Relaxed surfaces of Sr14Ge11N6 (Pmmn)

Miller indices refer to the conventional cell with roughly a = 4.0 Å, b = 41.7 Å, c = 9.0 Å. A slab's termination, or an adsorbate's site, needn't be the most stable one. Unless it was free, the lattice is the bulk crystal's, which may come from another functional.

A (001) slab (44 Ge, 24 N and 56 Sr atoms), relaxed in r2SCAN+rVV10:
124
Lattice="3.97 0 0 0 41.7576 0 0 0 31.4422" pbc="T T F"
Sr 2.978 1.039 7.634
Sr 2.978 19.839 7.634
Sr 2.978 7.983 7.907
Sr 2.978 12.896 7.907
Sr 0.993 4.41 8.021
Sr 0.993 16.469 8.021
Ge 0.993 10.439 8.086
Ge 2.978 23.07 8.267
Ge 2.978 27.969 8.28
Sr 2.978 31.318 8.321
Ge 2.978 34.667 8.28
Ge 2.978 39.567 8.267
Sr 0.993 25.487 8.66
Sr 0.993 37.149 8.66
N 2.978 5.868 9.144
N 2.978 15.011 9.144
Ge 0.993 21.842 9.1
Ge 0.993 40.795 9.1
N 2.978 2.891 9.191
N 2.978 17.988 9.191
N 0.993 8.945 9.274
N 0.993 11.934 9.274
Ge 0.993 29.044 9.291
Ge 0.993 33.593 9.291
Ge 2.978 4.4 10.336
Ge 2.978 16.479 10.336
Sr 2.978 10.439 10.498
Sr 0.993 6.936 10.734
Sr 0.993 13.943 10.734
Sr 0.993 1.931 10.831
Sr 0.993 18.948 10.831
Sr 2.978 22.816 11.601
Sr 2.978 39.82 11.601
Sr 2.978 27.862 11.73
Sr 2.978 34.774 11.73
Ge 0.993 25.336 11.937
Sr 0.993 31.318 11.946
Ge 0.993 37.301 11.937
N 0.993 23.807 13.05
N 0.993 38.829 13.05
Ge 2.978 8.023 13.171
Ge 2.978 12.855 13.171
N 0.993 26.759 13.177
N 2.978 29.843 13.171
N 2.978 32.794 13.171
N 0.993 35.878 13.177
Ge 2.978 1.042 13.339
Ge 2.978 19.837 13.339
Sr 2.978 4.541 13.458
Sr 2.978 16.338 13.458
Sr 0.993 10.439 14.053
Ge 0.993 6.954 14.282
Ge 0.993 13.925 14.282
Sr 2.978 25.344 14.324
Ge 2.978 31.318 14.313
Sr 2.978 37.292 14.324
Ge 0.993 2.204 14.401
Ge 0.993 18.675 14.401
Sr 0.993 28.781 14.641
Sr 0.993 33.856 14.641
Sr 0.993 22.034 14.704
Sr 0.993 40.602 14.704
Sr 2.978 1.155 16.738
Sr 2.978 19.723 16.738
Sr 2.978 7.902 16.801
Sr 2.978 12.977 16.801
Ge 2.978 23.083 17.042
Ge 2.978 39.553 17.042
Sr 0.993 4.465 17.118
Ge 0.993 10.439 17.129
Sr 0.993 16.414 17.118
Ge 2.978 27.832 17.16
Ge 2.978 34.804 17.16
Sr 2.978 31.318 17.389
Sr 0.993 25.42 17.984
Sr 0.993 37.217 17.984
Ge 0.993 21.921 18.103
Ge 0.993 40.716 18.103
N 2.978 5.88 18.265
N 0.993 8.964 18.272
N 0.993 11.915 18.272
N 2.978 14.999 18.265
Ge 0.993 28.902 18.272
Ge 0.993 33.734 18.272
N 2.978 2.928 18.392
N 2.978 17.95 18.392
Ge 2.978 4.457 19.505
Sr 2.978 10.439 19.496
Ge 2.978 16.422 19.505
Sr 0.993 6.983 19.712
Sr 0.993 13.896 19.712
Sr 0.993 1.937 19.841
Sr 0.993 18.942 19.841
Sr 2.978 22.81 20.611
Sr 2.978 39.827 20.611
Sr 2.978 27.815 20.708
Sr 2.978 34.822 20.708
Sr 0.993 31.318 20.944
Ge 0.993 25.278 21.107
Ge 0.993 37.358 21.107
Ge 2.978 8.165 22.151
Ge 2.978 12.714 22.151
N 2.978 29.824 22.168
N 2.978 32.812 22.168
Ge 2.978 0.963 22.342
Ge 2.978 19.916 22.342
N 0.993 23.77 22.251
N 0.993 26.746 22.298
N 0.993 35.89 22.298
N 0.993 38.867 22.251
Sr 2.978 4.608 22.782
Sr 2.978 16.271 22.782
Sr 0.993 10.439 23.122
Ge 0.993 2.191 23.175
Ge 0.993 7.09 23.162
Ge 0.993 13.789 23.162
Ge 0.993 18.688 23.175
Sr 2.978 25.288 23.421
Ge 2.978 31.318 23.356
Sr 2.978 37.348 23.421
Sr 0.993 28.861 23.536
Sr 0.993 33.775 23.536
Sr 0.993 21.918 23.809
Sr 0.993 40.718 23.809

A (001) slab (44 Ge, 24 N and 56 Sr atoms), relaxed in r2SCAN+rVV10:
124
Lattice="3.97 0 0 0 41.7576 0 0 0 32.867" pbc="T T F"
Sr 2.978 27.74 7.847
Sr 2.978 34.896 7.847
Sr 2.978 22.787 7.928
Sr 2.978 39.849 7.928
Ge 0.993 25.243 8.021
Sr 0.993 31.318 7.955
Ge 0.993 37.394 8.021
N 2.978 29.829 9.105
N 2.978 32.808 9.105
N 0.993 23.723 9.204
N 0.993 26.73 9.228
N 0.993 35.907 9.228
N 0.993 38.913 9.204
Ge 2.978 1.087 9.491
Ge 2.978 19.791 9.491
Sr 2.978 4.485 9.632
Sr 2.978 16.394 9.632
Ge 2.978 7.914 9.727
Ge 2.978 12.964 9.727
Sr 0.993 10.439 10.133
Ge 2.978 31.318 10.274
Sr 2.978 25.332 10.453
Sr 2.978 37.304 10.453
Ge 0.993 2.186 10.595
Ge 0.993 18.693 10.595
Ge 0.993 6.774 10.663
Ge 0.993 14.105 10.663
Sr 0.993 28.802 10.687
Sr 0.993 33.835 10.687
Sr 0.993 21.982 10.929
Sr 0.993 40.655 10.929
Sr 2.978 1.176 12.958
Sr 2.978 19.703 12.958
Sr 2.978 7.916 13.155
Sr 2.978 12.963 13.155
Ge 2.978 23.066 13.195
Ge 2.978 27.841 13.168
Ge 2.978 34.795 13.168
Ge 2.978 39.57 13.195
Sr 0.993 4.483 13.343
Sr 0.993 16.396 13.343
Ge 0.993 10.439 13.425
Sr 2.978 31.318 13.398
Sr 0.993 25.435 14.071
Sr 0.993 37.201 14.071
Ge 0.993 21.915 14.272
Ge 0.993 28.905 14.295
Ge 0.993 33.732 14.295
Ge 0.993 40.722 14.272
N 2.978 2.935 14.593
N 2.978 5.897 14.556
N 0.993 8.971 14.598
N 0.993 11.908 14.598
N 2.978 14.982 14.556
N 2.978 17.944 14.593
Ge 2.978 4.439 15.721
Ge 2.978 16.44 15.721
Sr 2.978 10.439 15.818
Sr 0.993 1.95 16.117
Sr 0.993 6.981 16.061
Sr 0.993 13.898 16.061
Sr 0.993 18.929 16.117
Sr 2.978 22.829 16.75
Sr 2.978 39.807 16.75
Sr 2.978 27.86 16.806
Sr 2.978 34.777 16.806
Sr 0.993 31.318 17.049
Ge 0.993 25.318 17.146
Ge 0.993 37.319 17.146
N 0.993 23.814 18.274
N 0.993 26.776 18.311
N 2.978 29.85 18.269
N 2.978 32.787 18.269
N 0.993 35.861 18.311
N 0.993 38.822 18.274
Ge 2.978 1.036 18.594
Ge 2.978 8.026 18.572
Ge 2.978 12.853 18.572
Ge 2.978 19.843 18.594
Sr 2.978 4.557 18.796
Sr 2.978 16.322 18.796
Ge 2.978 31.318 19.441
Sr 0.993 10.439 19.469
Sr 2.978 25.362 19.524
Sr 2.978 37.275 19.524
Ge 0.993 2.187 19.672
Ge 0.993 6.962 19.698
Ge 0.993 13.916 19.698
Ge 0.993 18.692 19.672
Sr 0.993 28.795 19.712
Sr 0.993 33.842 19.712
Sr 0.993 22.055 19.909
Sr 0.993 40.582 19.909
Sr 2.978 1.103 21.938
Sr 2.978 19.776 21.938
Sr 2.978 7.923 22.18
Sr 2.978 12.956 22.18
Ge 2.978 27.653 22.203
Ge 2.978 34.984 22.203
Ge 2.978 23.065 22.271
Ge 2.978 39.571 22.271
Sr 0.993 4.453 22.414
Sr 0.993 16.426 22.414
Ge 0.993 10.439 22.593
Sr 2.978 31.318 22.734
Ge 0.993 28.793 23.14
Ge 0.993 33.843 23.14
Sr 0.993 25.364 23.235
Sr 0.993 37.273 23.235
Ge 0.993 21.966 23.376
Ge 0.993 40.67 23.376
N 2.978 5.851 23.639
N 2.978 15.028 23.639
N 2.978 2.845 23.663
N 2.978 18.034 23.663
N 0.993 8.95 23.762
N 0.993 11.929 23.762
Ge 2.978 4.364 24.846
Ge 2.978 16.515 24.846
Sr 0.993 1.908 24.939
Sr 2.978 10.439 24.912
Sr 0.993 18.971 24.939
Sr 0.993 6.861 25.019
Sr 0.993 14.018 25.019

A (011) slab (44 Ge, 24 N and 56 Sr atoms), relaxed in r2SCAN+rVV10:
124
Lattice="3.97 0 0 0 42.7288 0 0 0 34.4405" pbc="T T F"
Ge 2.978 11.128 8.119
Ge 0.993 12.423 8.737
Sr 0.993 8.784 8.863
Ge 2.978 6.238 9.016
Sr 2.978 39.097 9.281
Sr 2.978 18.518 9.548
Ge 2.978 21.786 9.487
Sr 0.993 24.058 9.471
Sr 2.978 2.916 9.627
Ge 0.993 36.714 9.887
Ge 0.993 5.351 10.201
Sr 2.978 34.242 10.247
Ge 2.978 42.319 10.197
Ge 0.993 20.8 10.62
Sr 0.993 15.204 10.698
N 0.993 38.445 10.723
Ge 0.993 0.889 11.057
Sr 0.993 30.746 11.133
Sr 2.978 11.915 11.344
N 0.993 35.516 11.382
N 2.978 17.078 11.465
Sr 2.978 27.278 11.782
N 2.978 32.469 11.918
Ge 0.993 9.519 12.137
Sr 0.993 40.491 12.063
N 2.978 14.205 12.248
Sr 2.978 37.132 12.287
Sr 2.978 7.01 12.376
Ge 0.993 24.889 12.538
N 2.978 29.577 12.579
Sr 2.978 22.329 12.804
Sr 0.993 18.375 12.852
N 0.993 11.202 12.981
Ge 2.978 15.922 12.966
Sr 0.993 33.804 13.249
Sr 0.993 3.715 13.27
N 0.993 26.586 13.382
Ge 2.978 31.279 13.391
Sr 2.978 0.41 13.571
N 0.993 8.336 13.59
Sr 0.993 13.481 13.941
N 0.993 23.675 13.98
N 2.978 5.34 14.171
Sr 0.993 28.891 14.349
Sr 2.978 10.035 14.47
Ge 2.978 39.913 14.502
N 2.978 2.455 14.821
Sr 2.978 25.442 14.871
Ge 2.978 19.835 15.129
Ge 0.993 41.259 15.317
Sr 0.993 6.708 15.421
Ge 2.978 35.259 15.468
Ge 2.978 4.159 15.611
Sr 0.993 37.792 15.85
Sr 2.978 16.442 16.032
Sr 0.993 22.281 15.979
Ge 0.993 18.933 16.417
Sr 2.978 31.914 16.444
Sr 0.993 1.818 16.509
Ge 2.978 12.985 16.607
Ge 0.993 34.458 16.792
Ge 2.978 28.443 16.993
Ge 0.993 14.286 17.448
Ge 2.978 8.27 17.649
Ge 0.993 29.744 17.833
Sr 2.978 40.911 17.931
Sr 0.993 10.815 17.996
Ge 2.978 23.796 18.024
Sr 0.993 26.286 18.408
Sr 2.978 20.447 18.462
Sr 2.978 4.937 18.591
Ge 0.993 38.57 18.829
Ge 0.993 7.47 18.973
Sr 2.978 36.021 19.019
Ge 2.978 1.469 19.124
Ge 0.993 22.894 19.312
Sr 0.993 17.287 19.57
N 0.993 40.274 19.62
Ge 0.993 2.816 19.938
Sr 0.993 32.694 19.97
Sr 2.978 13.837 20.091
N 0.993 37.388 20.269
N 2.978 19.054 20.46
Sr 2.978 29.248 20.5
N 2.978 34.393 20.85
Sr 0.993 42.319 20.87
Ge 0.993 11.45 21.05
N 2.978 16.143 21.059
Sr 2.978 8.925 21.191
Sr 2.978 39.014 21.17
Ge 0.993 26.807 21.474
N 2.978 31.527 21.46
Sr 0.993 20.4 21.636
Sr 2.978 24.354 21.589
N 0.993 13.152 21.861
Ge 2.978 17.84 21.903
Sr 0.993 35.719 22.065
Sr 0.993 5.597 22.154
N 0.993 28.524 22.192
Ge 2.978 33.209 22.304
Sr 2.978 2.238 22.378
N 0.993 10.259 22.523
Sr 0.993 15.45 22.659
N 0.993 25.651 22.975
N 2.978 7.212 23.058
Sr 0.993 30.814 23.096
Sr 2.978 11.983 23.308
Ge 2.978 41.84 23.384
N 2.978 4.284 23.717
Sr 2.978 27.525 23.742
Ge 2.978 21.928 23.821
Ge 0.993 0.409 24.243
Sr 0.993 8.486 24.193
Ge 2.978 37.378 24.239
Ge 2.978 6.014 24.554
Sr 0.993 39.813 24.814
Sr 0.993 24.211 24.892
Sr 2.978 18.671 24.969
Ge 0.993 20.943 24.953
Sr 0.993 3.632 25.16
Ge 0.993 36.49 25.425
Sr 2.978 33.944 25.577
Ge 2.978 30.306 25.703
Ge 0.993 31.601 26.322

A (010) slab (22 Ge, 12 N and 28 Sr atoms), relaxed in r2SCAN+rVV10:
62
Lattice="3.97 0 0 0 9.0581 0 0 0 55.078" pbc="T T F"
Sr 0.993 3.532 7.772
Ge 0.993 6.834 7.943
Sr 2.978 0.204 8.63
Ge 2.978 5.735 8.977
N 0.993 1.826 9.482
Ge 0.993 0.744 11.049
Sr 2.978 3.085 11.082
Sr 0.993 6.682 11.337
N 0.993 1.956 12.484
Sr 2.978 0.426 13.6
Ge 2.978 5.883 13.705
Sr 0.993 3.342 14.551
Ge 0.993 7.016 14.751
N 2.978 1.837 15.599
Sr 0.993 0.607 17.073
Ge 2.978 2.97 17.083
Sr 2.978 6.078 17.128
N 2.978 1.809 18.55
Ge 0.993 6.944 19.533
Sr 0.993 3.317 19.605
Sr 2.978 0.395 20.554
Ge 2.978 5.835 20.595
N 0.993 1.918 21.639
Sr 2.978 3.096 23.047
Sr 0.993 6.706 22.995
Ge 0.993 0.738 23.094
N 0.993 1.86 24.603
Ge 2.978 5.84 25.352
Sr 2.978 0.331 25.591
Sr 0.993 3.497 26.375
Ge 0.993 6.899 26.51
Ge 2.978 2.159 28.568
Sr 2.978 5.561 28.703
Sr 0.993 8.727 29.487
Ge 0.993 3.218 29.726
N 2.978 7.198 30.476
Sr 0.993 5.962 32.031
Ge 2.978 8.32 31.984
Sr 2.978 2.352 32.083
N 2.978 7.14 33.439
Ge 0.993 3.223 34.483
Sr 0.993 8.663 34.524
Ge 2.978 2.114 35.545
Sr 2.978 5.741 35.473
N 0.993 7.249 36.529
Sr 0.993 2.98 37.95
Ge 0.993 6.088 37.995
Sr 2.978 8.451 38.005
N 0.993 7.221 39.479
Ge 2.978 2.042 40.327
Sr 2.978 5.716 40.527
Ge 0.993 3.175 41.373
Sr 0.993 8.632 41.478
N 2.978 7.102 42.594
Sr 2.978 2.376 43.741
Sr 0.993 5.974 43.996
Ge 2.978 8.314 44.029
N 2.978 7.232 45.596
Ge 0.993 3.323 46.101
Sr 0.993 8.855 46.448
Ge 2.978 2.225 47.135
Sr 2.978 5.526 47.306

A (012) slab (66 Ge, 36 N and 84 Sr atoms), relaxed in r2SCAN+rVV10 with the first 120 atoms held:
186
Lattice="3.97 0 0 0 84.005 0 0 0 32.3456" pbc="T T F"
Sr 2.978 24.57 12.009
Sr 2.978 49.032 12.018
Ge 0.993 51.573 12.099
Sr 2.978 81.129 12.203
Sr 2.978 15.503 12.252
Ge 2.978 12.025 12.376
N 2.978 59.163 12.397
Sr 2.978 42.289 12.576
Sr 0.993 45.637 12.616
N 2.978 56.211 12.648
Sr 0.993 21.308 12.766
Sr 2.978 76.139 12.817
Ge 2.978 7.232 12.896
Ge 0.993 17.945 12.863
Ge 0.993 78.696 12.877
N 0.993 53.162 13.084
Ge 2.978 38.983 13.202
Ge 0.993 13.2 13.364
N 0.993 50.232 13.402
Sr 0.993 72.715 13.396
Sr 2.978 3.809 13.52
Sr 0.993 9.724 13.516
N 2.978 47.16 13.629
Sr 2.978 69.246 13.564
Ge 2.978 0.291 13.712
Ge 2.978 34.241 13.73
Ge 2.978 57.781 13.671
Sr 0.993 60.302 13.808
N 0.993 80.32 13.826
N 2.978 44.223 14.017
Sr 2.978 64.24 14.034
Ge 0.993 6.296 14.113
Ge 0.993 40.247 14.131
Ge 0.993 66.762 14.172
N 0.993 77.382 14.214
Sr 2.978 30.813 14.327
Sr 0.993 36.729 14.323
Sr 0.993 55.296 14.279
Sr 2.978 51.828 14.446
N 2.978 74.31 14.441
Ge 2.978 27.337 14.479
Ge 0.993 1.555 14.641
N 2.978 71.38 14.759
Ge 0.993 33.305 14.947
Ge 2.978 22.593 14.98
Ge 2.978 45.847 14.966
Sr 0.993 48.403 15.026
Sr 2.978 19.229 15.077
N 0.993 68.331 15.195
Sr 2.978 78.906 15.227
Sr 0.993 82.254 15.267
N 0.993 65.379 15.446
Ge 0.993 28.513 15.467
Sr 0.993 25.035 15.591
Sr 0.993 43.413 15.64
Ge 2.978 72.97 15.744
Sr 0.993 15.968 15.834
Sr 0.993 75.51 15.825
Sr 2.978 12.523 15.977
Ge 0.993 21.557 16.158
Ge 2.978 61.471 16.187
Sr 0.993 70.505 16.368
Sr 2.978 7.518 16.52
Sr 2.978 67.061 16.511
Ge 0.993 10.059 16.601
Sr 2.978 39.615 16.705
Sr 2.978 57.994 16.754
N 2.978 17.649 16.899
Ge 2.978 54.516 16.879
Sr 2.978 0.775 17.079
Sr 0.993 4.123 17.119
N 2.978 14.697 17.15
Sr 2.978 34.625 17.319
Sr 0.993 63.799 17.268
Ge 0.993 37.182 17.38
Ge 2.978 49.723 17.399
Ge 0.993 60.435 17.366
N 0.993 11.648 17.586
Ge 2.978 81.473 17.705
N 0.993 8.718 17.904
Sr 0.993 31.201 17.899
Ge 0.993 55.691 17.866
Sr 2.978 46.3 18.023
Sr 0.993 52.215 18.019
N 2.978 5.646 18.132
Sr 2.978 27.732 18.067
Ge 2.978 16.267 18.174
Ge 2.978 42.781 18.214
Ge 2.978 76.732 18.233
Sr 0.993 18.788 18.311
N 0.993 38.806 18.329
N 2.978 2.709 18.52
Sr 2.978 22.726 18.537
Ge 0.993 48.787 18.615
Ge 0.993 82.738 18.634
Ge 0.993 25.248 18.674
N 0.993 35.868 18.716
Sr 0.993 13.782 18.781
Sr 2.978 73.304 18.829
Sr 0.993 79.219 18.825
Sr 2.978 10.313 18.949
N 2.978 32.796 18.944
Ge 2.978 69.828 18.982
Ge 0.993 44.046 19.143
N 2.978 29.866 19.262
Ge 0.993 75.796 19.45
Ge 2.978 4.333 19.468
Sr 0.993 6.889 19.529
Ge 2.978 65.084 19.483
Sr 2.978 61.72 19.58
N 0.993 26.817 19.698
Sr 2.978 37.391 19.729
Sr 0.993 40.74 19.769
N 0.993 23.865 19.949
Ge 0.993 71.003 19.969
Sr 0.993 1.899 20.143
Sr 0.993 67.526 20.094
Ge 2.978 31.455 20.247
Sr 0.993 33.996 20.328
Sr 0.993 58.459 20.337
Sr 2.978 38.683 7.919
Ge 2.978 53.572 8.244
Ge 0.993 36.252 8.29
Sr 2.978 33.76 8.402
Ge 2.978 48.597 8.621
Sr 0.993 51.162 8.746
Sr 0.993 30.235 8.914
Sr 2.978 45.202 8.922
Ge 0.993 54.801 8.993
Ge 2.978 41.809 9.143
Sr 2.978 26.689 9.168
N 0.993 37.894 9.292
Ge 0.993 24.238 9.578
Sr 2.978 21.782 9.713
N 0.993 34.914 9.662
Ge 0.993 47.58 9.697
N 2.978 31.838 9.896
Ge 0.993 43.02 10.118
N 2.978 28.882 10.216
Sr 2.978 60.741 10.562
N 0.993 25.824 10.653
Sr 2.978 36.44 10.716
Ge 2.978 64.004 10.689
Sr 0.993 39.804 10.822
N 0.993 22.83 10.885
Sr 0.993 66.287 10.99
Ge 2.978 30.486 11.221
Sr 0.993 57.364 11.303
Sr 0.993 33.027 11.352
Sr 2.978 54.025 11.522
Ge 2.978 18.917 11.643
Ge 0.993 62.936 11.762
Sr 0.993 28.031 11.895
Sr 2.978 54.997 20.45
Ge 2.978 20.093 20.584
Ge 0.993 64.112 20.703
Sr 0.993 29.003 20.823
Sr 2.978 25.664 21.043
Sr 2.978 50.001 20.994
Ge 0.993 52.542 21.124
Sr 2.978 16.741 21.356
Sr 2.978 43.225 21.524
N 2.978 60.198 21.461
Sr 0.993 46.588 21.629
Ge 0.993 19.024 21.656
N 2.978 57.204 21.692
Sr 0.993 22.288 21.784
N 0.993 54.146 22.129
Ge 2.978 40.008 22.227
N 0.993 51.19 22.449
Ge 2.978 35.448 22.649
Sr 0.993 61.247 22.633
N 2.978 48.114 22.684
Ge 2.978 58.79 22.767
N 2.978 45.134 23.054
Ge 0.993 41.219 23.202
Sr 0.993 56.34 23.178
Ge 2.978 28.228 23.353
Sr 0.993 37.826 23.424
Sr 2.978 52.793 23.432
Sr 2.978 31.867 23.6
Ge 0.993 34.431 23.724
Sr 0.993 49.268 23.944
Ge 0.993 29.456 24.102
Ge 2.978 46.776 24.055
Sr 0.993 44.345 24.427
